Relaxed structures from a DFT study of interstitial H at the threading edge (a-type) dislocation in GaN (P63mc)

They can include metastable forms and reference structures, such as a clean host or a free molecule. Learned potentials proposed many of the starting structures, and made any amorphous part.

The defect in the perfect supercell (Ga336HN336), relaxed in r2SCAN:
673
Lattice="17.5099 -19.2996 0 20.6935 19.2996 0 0 0 10.3674" pbc="T T T"
Ga 22.31 -14.699 0.012
Ga 17.518 -11.941 -0.001
Ga 20.709 -11.936 0.007
Ga 23.889 -11.942 0.002
Ga 22.292 -9.184 0
Ga 6.37 -3.678 -0.001
Ga 1.598 -0.932 0.012
Ga 4.783 -0.923 0.005
Ga 7.966 -0.921 0
Ga 33.422 -0.921 -0.001
Ga 36.608 -0.926 0.007
Ga 3.199 1.834 0.015
Ga 6.38 1.837 0.005
Ga 9.559 1.838 0
Ga 35.009 1.831 0
Ga 7.974 4.598 0.003
Ga 9.559 7.356 -0.001
Ga 17.508 15.623 0
Ga 20.693 15.62 0.002
Ga 23.88 15.618 0.002
Ga 17.512 -17.502 0.052
Ga 19.15 -14.677 0.06
N 15.915 -14.707 1.944
N 11.135 -11.945 1.944
N 14.318 -11.944 1.935
N 17.517 -11.945 1.948
N 9.547 -9.188 1.946
N 12.731 -9.189 1.945
N 15.918 -9.191 1.947
N 7.957 -6.432 1.949
N 11.142 -6.433 1.947
N 14.326 -6.434 1.947
N 17.51 -6.434 1.948
N 20.695 -6.433 1.95
N 27.062 -6.432 1.95
N 9.552 -3.676 1.95
N 12.735 -3.676 1.949
N 15.919 -3.677 1.948
N 19.102 -3.676 1.949
N 22.285 -3.676 1.949
N 25.468 -3.675 1.949
N 28.651 -3.675 1.949
N 14.328 -0.919 1.949
N 17.51 -0.919 1.949
N 20.692 -0.919 1.948
N 23.875 -0.918 1.948
N 27.057 -0.918 1.948
N 30.241 -0.919 1.949
N 15.919 1.839 1.949
N 19.101 1.839 1.949
N 22.282 1.839 1.948
N 25.464 1.839 1.948
N 28.646 1.839 1.947
N 31.83 1.838 1.947
N 35.015 1.832 1.948
N 17.51 4.597 1.949
N 20.691 4.597 1.949
N 23.871 4.597 1.948
N 27.052 4.597 1.947
N 30.232 4.598 1.945
N 33.411 4.6 1.939
N 15.919 7.355 1.95
N 19.1 7.355 1.949
N 22.282 7.355 1.949
N 25.463 7.355 1.948
N 28.646 7.355 1.946
N 23.874 10.112 1.949
N 27.057 10.111 1.948
N 17.512 -17.465 1.986
N 19.113 -14.7 1.99
N 22.294 -14.703 1.963
N 20.699 -11.945 1.959
N 23.883 -11.945 1.955
N 19.104 -9.19 1.951
N 22.289 -9.188 1.952
N 25.472 -9.188 1.951
N 23.878 -6.432 1.95
N 30.245 -6.431 1.95
N 6.368 -3.676 1.952
N 31.835 -3.675 1.95
N 1.594 -0.918 1.963
N 4.779 -0.919 1.957
N 7.962 -0.919 1.953
N 11.145 -0.919 1.95
N 33.425 -0.919 1.952
N 36.611 -0.916 1.96
N 3.188 1.839 1.966
N 6.373 1.838 1.957
N 9.556 1.839 1.953
N 12.738 1.839 1.95
N 7.967 4.597 1.955
N 11.148 4.597 1.952
N 14.329 4.597 1.95
N 9.556 7.355 1.952
N 12.738 7.355 1.951
N 11.145 10.111 1.95
N 14.328 10.112 1.95
N 17.51 10.112 1.95
N 20.692 10.112 1.95
N 15.918 12.869 1.951
N 19.101 12.869 1.952
N 22.284 12.869 1.952
N 25.467 12.867 1.95
N 17.509 15.626 1.953
N 20.693 15.626 1.955
N 23.878 15.624 1.954
Ga 14.301 -15.629 2.559
Ga 17.509 -15.62 2.595
Ga 20.713 -15.627 2.611
Ga 12.724 -12.861 2.58
Ga 19.109 -12.852 2.605
Ga 22.295 -12.861 2.596
Ga 15.913 -12.848 2.559
Ga 11.137 -10.105 2.583
Ga 14.322 -10.103 2.582
Ga 17.511 -10.101 2.588
Ga 20.699 -10.102 2.593
Ga 23.883 -10.105 2.592
Ga 27.065 -10.106 2.59
Ga 28.654 -7.35 2.589
Ga 9.549 -7.35 2.586
Ga 12.733 -7.349 2.585
Ga 15.918 -7.349 2.586
Ga 19.103 -7.348 2.588
Ga 22.288 -7.348 2.589
Ga 25.471 -7.349 2.589
Ga 4.778 -4.597 2.591
Ga 7.961 -4.595 2.589
Ga 11.144 -4.594 2.587
Ga 14.327 -4.594 2.587
Ga 17.51 -4.594 2.587
Ga 20.694 -4.593 2.588
Ga 23.877 -4.593 2.588
Ga 27.059 -4.594 2.588
Ga 30.242 -4.595 2.589
Ga 3.19 -1.842 2.595
Ga 6.373 -1.84 2.593
Ga 9.555 -1.839 2.59
Ga 12.737 -1.838 2.588
Ga 15.919 -1.838 2.587
Ga 19.101 -1.838 2.587
Ga 22.283 -1.837 2.587
Ga 25.465 -1.838 2.587
Ga 28.647 -1.838 2.587
Ga 31.83 -1.839 2.589
Ga 35.015 -1.839 2.594
Ga 1.604 0.913 2.61
Ga 4.787 0.916 2.598
Ga 7.968 0.918 2.593
Ga 11.149 0.919 2.59
Ga 14.329 0.919 2.588
Ga 17.51 0.919 2.588
Ga 20.691 0.919 2.587
Ga 23.872 0.919 2.587
Ga 27.053 0.919 2.586
Ga 30.234 0.918 2.586
Ga 33.416 0.916 2.589
Ga 36.602 0.915 2.606
Ga 6.382 3.676 2.595
Ga 9.56 3.676 2.592
Ga 12.74 3.677 2.589
Ga 15.92 3.677 2.588
Ga 19.1 3.677 2.588
Ga 22.281 3.677 2.587
Ga 25.461 3.677 2.586
Ga 28.639 3.676 2.584
Ga 31.817 3.676 2.581
Ga 7.968 6.436 2.593
Ga 11.148 6.435 2.59
Ga 14.329 6.435 2.589
Ga 17.51 6.434 2.588
Ga 20.691 6.434 2.588
Ga 23.872 6.435 2.587
Ga 27.053 6.435 2.586
Ga 30.234 6.436 2.583
Ga 12.737 9.192 2.589
Ga 15.919 9.192 2.589
Ga 19.1 9.192 2.589
Ga 22.283 9.192 2.588
Ga 25.465 9.192 2.587
Ga 28.647 9.193 2.585
Ga 14.326 11.949 2.589
Ga 17.509 11.948 2.59
Ga 20.692 11.948 2.59
Ga 23.876 11.948 2.589
Ga 27.059 11.948 2.588
Ga 15.916 14.705 2.59
Ga 19.1 14.704 2.592
Ga 22.285 14.704 2.592
Ga 20.692 17.459 2.597
N 14.285 -15.628 4.507
N 12.726 -12.861 4.534
N 22.291 -12.863 4.549
N 15.91 -12.833 4.51
N 11.138 -10.105 4.536
N 14.321 -10.102 4.536
N 17.511 -10.108 4.542
N 20.696 -10.108 4.546
N 23.881 -10.107 4.544
N 27.064 -10.107 4.543
N 15.918 -7.352 4.539
N 19.103 -7.352 4.541
N 22.286 -7.351 4.542
N 25.47 -7.35 4.542
N 28.653 -7.35 4.542
N 9.549 -7.35 4.539
N 12.733 -7.349 4.538
N 4.776 -4.594 4.544
N 7.96 -4.594 4.542
N 11.144 -4.594 4.54
N 14.327 -4.595 4.54
N 17.51 -4.596 4.54
N 20.693 -4.595 4.541
N 23.876 -4.594 4.541
N 27.059 -4.594 4.541
N 30.243 -4.593 4.542
N 3.186 -1.836 4.548
N 6.371 -1.838 4.546
N 9.554 -1.838 4.543
N 12.737 -1.838 4.541
N 15.919 -1.839 4.54
N 19.101 -1.838 4.54
N 22.283 -1.838 4.54
N 25.466 -1.838 4.54
N 28.648 -1.838 4.54
N 31.832 -1.837 4.542
N 35.02 -1.832 4.547
N 7.965 0.919 4.546
N 11.147 0.919 4.543
N 14.329 0.919 4.541
N 17.51 0.919 4.541
N 20.691 0.919 4.54
N 23.872 0.919 4.54
N 27.054 0.919 4.539
N 30.235 0.918 4.539
N 33.42 0.92 4.543
N 6.376 3.676 4.548
N 9.558 3.676 4.544
N 12.739 3.676 4.542
N 15.919 3.676 4.541
N 19.1 3.676 4.541
N 22.281 3.676 4.54
N 25.46 3.676 4.539
N 28.638 3.676 4.537
N 31.813 3.675 4.533
N 7.965 6.435 4.545
N 11.147 6.435 4.543
N 14.328 6.434 4.542
N 17.51 6.434 4.541
N 20.691 6.435 4.541
N 23.872 6.435 4.54
N 27.054 6.435 4.538
N 30.236 6.436 4.536
N 12.736 9.192 4.542
N 15.919 9.192 4.542
N 19.101 9.192 4.542
N 22.283 9.192 4.541
N 25.465 9.193 4.54
N 28.648 9.193 4.538
N 23.875 11.95 4.542
N 27.059 11.949 4.541
N 14.327 11.95 4.542
N 17.509 11.95 4.543
N 20.692 11.95 4.543
N 15.918 14.708 4.543
N 19.101 14.708 4.545
N 22.284 14.708 4.545
N 17.489 -15.604 4.564
N 20.699 -15.623 4.562
N 19.105 -12.864 4.558
N 1.594 0.926 4.564
N 4.781 0.92 4.552
N 36.61 0.93 4.562
N 20.691 17.466 4.551
Ga 15.856 -14.667 5.055
Ga 17.511 -17.452 5.179
Ga 19.105 -14.7 5.176
Ga 22.303 -14.698 5.182
Ga 11.129 -11.941 5.173
Ga 14.311 -11.933 5.17
Ga 17.51 -11.94 5.176
Ga 20.704 -11.94 5.188
Ga 23.888 -11.942 5.185
Ga 9.544 -9.186 5.177
Ga 12.727 -9.184 5.175
Ga 15.916 -9.186 5.176
Ga 19.105 -9.186 5.181
Ga 22.291 -9.185 5.182
Ga 25.474 -9.186 5.182
Ga 7.957 -6.432 5.179
Ga 11.141 -6.431 5.178
Ga 14.325 -6.431 5.178
Ga 17.51 -6.431 5.179
Ga 20.695 -6.431 5.18
Ga 23.879 -6.43 5.181
Ga 27.062 -6.431 5.181
Ga 30.245 -6.432 5.181
Ga 6.369 -3.677 5.182
Ga 9.553 -3.676 5.18
Ga 12.736 -3.676 5.179
Ga 15.919 -3.675 5.179
Ga 19.102 -3.675 5.179
Ga 22.285 -3.675 5.179
Ga 25.468 -3.675 5.179
Ga 28.65 -3.676 5.18
Ga 31.833 -3.676 5.181
Ga 1.594 -0.926 5.183
Ga 4.782 -0.922 5.186
Ga 7.965 -0.92 5.183
Ga 11.147 -0.919 5.181
Ga 14.329 -0.919 5.18
Ga 17.51 -0.919 5.179
Ga 20.692 -0.918 5.179
Ga 23.874 -0.919 5.179
Ga 27.056 -0.919 5.179
Ga 30.238 -0.92 5.179
Ga 33.421 -0.921 5.181
Ga 36.609 -0.918 5.19
Ga 3.196 1.836 5.193
Ga 6.378 1.838 5.186
Ga 9.559 1.838 5.183
Ga 12.739 1.839 5.181
Ga 15.92 1.839 5.18
Ga 19.101 1.839 5.179
Ga 22.281 1.839 5.179
Ga 25.462 1.839 5.178
Ga 28.642 1.838 5.177
Ga 31.822 1.838 5.176
Ga 35.005 1.841 5.176
Ga 7.972 4.598 5.183
Ga 11.15 4.597 5.182
Ga 14.33 4.597 5.181
Ga 17.51 4.597 5.18
Ga 20.69 4.596 5.179
Ga 23.87 4.597 5.178
Ga 27.048 4.597 5.177
Ga 30.223 4.598 5.174
Ga 33.393 4.6 5.164
Ga 9.558 7.356 5.183
Ga 12.739 7.355 5.181
Ga 15.919 7.354 5.181
Ga 19.1 7.354 5.18
Ga 22.281 7.354 5.179
Ga 25.462 7.355 5.178
Ga 28.642 7.356 5.176
Ga 11.146 10.112 5.181
Ga 14.328 10.111 5.181
Ga 17.509 10.111 5.181
Ga 20.691 10.111 5.181
Ga 23.874 10.111 5.18
Ga 27.056 10.111 5.178
Ga 15.918 12.868 5.181
Ga 19.1 12.867 5.182
Ga 22.284 12.867 5.182
Ga 25.468 12.866 5.181
Ga 17.508 15.624 5.183
Ga 20.692 15.622 5.185
Ga 23.879 15.62 5.183
N 15.703 -14.645 7.026
H 16.33 -15.443 7.109
N 19.174 -14.692 7.142
N 22.331 -14.692 7.136
N 14.325 -11.955 7.128
N 17.517 -11.962 7.133
N 11.13 -11.94 7.126
N 20.705 -11.944 7.142
N 23.889 -11.941 7.138
N 9.545 -9.187 7.13
N 12.732 -9.191 7.128
N 15.918 -9.196 7.13
N 19.104 -9.193 7.134
N 22.291 -9.188 7.136
N 25.474 -9.187 7.135
N 7.957 -6.432 7.132
N 11.142 -6.433 7.131
N 14.327 -6.435 7.131
N 17.51 -6.435 7.132
N 20.694 -6.434 7.133
N 23.879 -6.432 7.134
N 27.062 -6.431 7.133
N 30.245 -6.431 7.134
N 6.369 -3.677 7.136
N 9.552 -3.677 7.133
N 12.736 -3.677 7.132
N 15.919 -3.677 7.132
N 19.101 -3.677 7.132
N 22.285 -3.676 7.133
N 25.468 -3.675 7.133
N 28.651 -3.676 7.133
N 31.835 -3.675 7.134
N 1.598 -0.939 7.138
N 4.78 -0.922 7.14
N 7.964 -0.92 7.136
N 11.146 -0.919 7.134
N 14.328 -0.919 7.133
N 17.51 -0.919 7.132
N 20.692 -0.919 7.132
N 23.874 -0.919 7.132
N 27.057 -0.919 7.132
N 30.24 -0.92 7.132
N 33.425 -0.92 7.134
N 36.614 -0.904 7.145
N 6.378 1.839 7.14
N 9.558 1.839 7.136
N 12.739 1.839 7.134
N 15.92 1.839 7.133
N 19.101 1.839 7.132
N 22.282 1.839 7.132
N 25.463 1.839 7.131
N 28.644 1.839 7.131
N 31.825 1.838 7.131
N 35.013 1.847 7.136
N 7.979 4.599 7.136
N 11.152 4.598 7.135
N 14.33 4.597 7.134
N 17.51 4.597 7.133
N 20.69 4.597 7.132
N 23.869 4.597 7.131
N 27.045 4.598 7.13
N 30.212 4.601 7.126
N 33.356 4.607 7.119
N 9.559 7.356 7.135
N 12.739 7.355 7.134
N 15.919 7.355 7.133
N 19.1 7.355 7.133
N 22.281 7.355 7.132
N 25.462 7.355 7.131
N 28.642 7.357 7.129
N 11.146 10.112 7.134
N 14.328 10.112 7.134
N 17.51 10.112 7.134
N 20.691 10.112 7.134
N 23.873 10.111 7.133
N 27.056 10.111 7.131
N 15.919 12.87 7.134
N 19.101 12.869 7.135
N 22.283 12.868 7.135
N 25.468 12.866 7.134
N 17.511 15.629 7.137
N 20.692 15.626 7.139
N 23.879 15.618 7.137
N 17.53 -17.463 7.154
N 3.197 1.837 7.152
Ga 14.183 -15.637 7.786
Ga 20.795 -15.625 7.787
Ga 12.713 -12.856 7.764
Ga 22.305 -12.853 7.782
Ga 15.922 -12.834 7.781
Ga 19.121 -12.846 7.791
Ga 11.134 -10.103 7.768
Ga 14.321 -10.105 7.766
Ga 17.512 -10.104 7.77
Ga 20.702 -10.1 7.776
Ga 23.885 -10.102 7.775
Ga 27.066 -10.106 7.774
Ga 12.733 -7.35 7.769
Ga 15.918 -7.352 7.77
Ga 9.549 -7.349 7.77
Ga 19.103 -7.35 7.772
Ga 22.288 -7.348 7.773
Ga 25.472 -7.348 7.773
Ga 28.654 -7.35 7.773
Ga 4.779 -4.6 7.775
Ga 7.962 -4.596 7.773
Ga 11.144 -4.595 7.771
Ga 14.328 -4.595 7.77
Ga 17.51 -4.595 7.771
Ga 20.693 -4.594 7.771
Ga 23.877 -4.593 7.772
Ga 27.059 -4.594 7.772
Ga 30.242 -4.595 7.772
Ga 3.198 -1.854 7.78
Ga 6.376 -1.842 7.777
Ga 9.557 -1.84 7.774
Ga 12.738 -1.839 7.772
Ga 15.919 -1.838 7.771
Ga 19.101 -1.838 7.771
Ga 22.283 -1.838 7.771
Ga 25.465 -1.838 7.771
Ga 28.647 -1.839 7.771
Ga 31.829 -1.84 7.773
Ga 35.017 -1.837 7.776
Ga 1.636 0.862 7.788
Ga 4.799 0.909 7.784
Ga 7.972 0.916 7.777
Ga 11.15 0.918 7.774
Ga 14.33 0.919 7.772
Ga 17.51 0.919 7.771
Ga 20.691 0.919 7.771
Ga 23.872 0.919 7.771
Ga 27.052 0.918 7.77
Ga 30.23 0.915 7.77
Ga 33.41 0.911 7.771
Ga 36.6 0.924 7.794
Ga 6.405 3.675 7.781
Ga 9.568 3.676 7.776
Ga 12.742 3.676 7.773
Ga 15.921 3.677 7.772
Ga 19.1 3.677 7.771
Ga 22.279 3.677 7.771
Ga 25.457 3.677 7.77
Ga 28.628 3.676 7.769
Ga 31.782 3.675 7.769
Ga 7.972 6.438 7.776
Ga 11.15 6.436 7.774
Ga 14.33 6.435 7.773
Ga 17.51 6.434 7.772
Ga 20.691 6.434 7.771
Ga 23.871 6.435 7.771
Ga 27.051 6.436 7.769
Ga 30.23 6.438 7.767
Ga 12.738 9.193 7.773
Ga 15.919 9.192 7.772
Ga 19.1 9.192 7.772
Ga 22.282 9.192 7.772
Ga 25.464 9.192 7.771
Ga 28.646 9.194 7.769
Ga 14.327 11.95 7.773
Ga 17.509 11.948 7.773
Ga 20.692 11.948 7.774
Ga 23.875 11.948 7.773
Ga 27.06 11.948 7.771
Ga 15.917 14.706 7.774
Ga 19.099 14.703 7.776
Ga 22.285 14.702 7.776
Ga 20.689 17.456 7.783
Ga 17.932 -15.806 7.975
N 14.316 -15.623 9.722
N 20.707 -15.622 9.74
N 12.728 -12.865 9.715
N 15.924 -12.875 9.72
N 19.112 -12.866 9.739
N 22.293 -12.865 9.734
N 11.139 -10.107 9.72
N 14.326 -10.111 9.718
N 17.512 -10.112 9.723
N 20.697 -10.106 9.729
N 23.881 -10.107 9.728
N 27.064 -10.107 9.727
N 9.55 -7.351 9.723
N 12.735 -7.353 9.722
N 15.919 -7.354 9.723
N 19.102 -7.353 9.725
N 22.287 -7.35 9.726
N 25.47 -7.35 9.726
N 28.653 -7.35 9.726
N 4.777 -4.595 9.728
N 7.961 -4.595 9.726
N 11.144 -4.595 9.724
N 14.327 -4.596 9.723
N 17.51 -4.596 9.724
N 20.693 -4.595 9.724
N 23.876 -4.594 9.725
N 27.06 -4.594 9.725
N 30.243 -4.593 9.725
N 3.188 -1.839 9.732
N 6.372 -1.838 9.729
N 9.555 -1.839 9.726
N 12.737 -1.839 9.725
N 15.919 -1.839 9.724
N 19.101 -1.839 9.724
N 22.283 -1.838 9.724
N 25.466 -1.838 9.724
N 28.649 -1.837 9.724
N 31.833 -1.837 9.725
N 35.018 -1.834 9.729
N 1.598 0.917 9.739
N 4.783 0.919 9.735
N 7.966 0.918 9.729
N 11.148 0.918 9.727
N 14.329 0.918 9.725
N 17.51 0.919 9.724
N 20.691 0.919 9.724
N 23.873 0.919 9.723
N 27.054 0.919 9.723
N 30.237 0.919 9.723
N 33.422 0.92 9.723
N 36.614 0.924 9.74
N 6.38 3.676 9.733
N 9.559 3.676 9.728
N 12.739 3.676 9.726
N 15.92 3.676 9.725
N 19.1 3.676 9.724
N 22.281 3.676 9.724
N 25.461 3.676 9.723
N 28.641 3.676 9.722
N 31.822 3.676 9.72
N 7.966 6.435 9.729
N 11.147 6.434 9.727
N 14.329 6.434 9.726
N 17.51 6.434 9.725
N 20.691 6.434 9.724
N 23.873 6.434 9.723
N 27.055 6.435 9.722
N 30.237 6.435 9.72
N 12.737 9.192 9.726
N 15.919 9.192 9.726
N 19.101 9.192 9.725
N 22.283 9.192 9.725
N 25.466 9.192 9.724
N 28.649 9.192 9.722
N 14.327 11.95 9.726
N 17.509 11.95 9.726
N 20.692 11.95 9.727
N 23.876 11.949 9.726
N 27.06 11.949 9.725
N 15.917 14.707 9.727
N 19.101 14.707 9.729
N 22.285 14.707 9.729
N 20.694 17.465 9.735
N 17.548 -15.634 9.796
Ga 15.908 -14.705 10.357
Ga 11.131 -11.942 10.358
Ga 14.316 -11.944 10.353
Ga 9.546 -9.187 10.361
Ga 12.731 -9.188 10.359
Ga 15.917 -9.189 10.361
Ga 19.105 -9.186 10.365
Ga 25.474 -9.186 10.366
Ga 7.958 -6.433 10.363
Ga 11.142 -6.432 10.362
Ga 14.326 -6.433 10.361
Ga 17.51 -6.432 10.363
Ga 20.695 -6.431 10.364
Ga 23.879 -6.43 10.364
Ga 27.062 -6.431 10.364
Ga 30.245 -6.432 10.364
Ga 9.553 -3.677 10.364
Ga 12.736 -3.676 10.363
Ga 15.919 -3.676 10.363
Ga 19.102 -3.675 10.363
Ga 22.285 -3.675 10.363
Ga 25.468 -3.675 10.363
Ga 28.65 -3.676 10.364
Ga 31.833 -3.676 10.365
Ga 11.147 -0.92 10.365
Ga 14.329 -0.919 10.364
Ga 17.51 -0.919 10.363
Ga 20.692 -0.919 10.363
Ga 23.874 -0.919 10.363
Ga 27.056 -0.919 10.363
Ga 30.238 -0.92 10.363
Ga 12.739 1.838 10.365
Ga 15.92 1.839 10.364
Ga 19.101 1.839 10.363
Ga 22.282 1.839 10.363
Ga 25.462 1.839 10.362
Ga 28.643 1.838 10.361
Ga 31.824 1.837 10.362
Ga 11.151 4.597 10.366
Ga 14.33 4.597 10.365
Ga 17.51 4.596 10.364
Ga 20.69 4.596 10.363
Ga 23.87 4.597 10.362
Ga 27.05 4.597 10.362
Ga 30.228 4.598 10.361
Ga 33.403 4.603 10.361
Ga 12.739 7.355 10.365
Ga 15.919 7.354 10.364
Ga 19.101 7.354 10.364
Ga 22.282 7.354 10.363
Ga 25.463 7.354 10.362
Ga 28.644 7.355 10.36
Ga 11.146 10.112 10.365
Ga 14.328 10.111 10.365
Ga 17.51 10.111 10.365
Ga 20.692 10.111 10.364
Ga 23.874 10.11 10.364
Ga 27.057 10.111 10.362
Ga 15.918 12.868 10.365
Ga 19.101 12.867 10.366
Ga 22.284 12.866 10.366
Ga 25.468 12.865 10.365
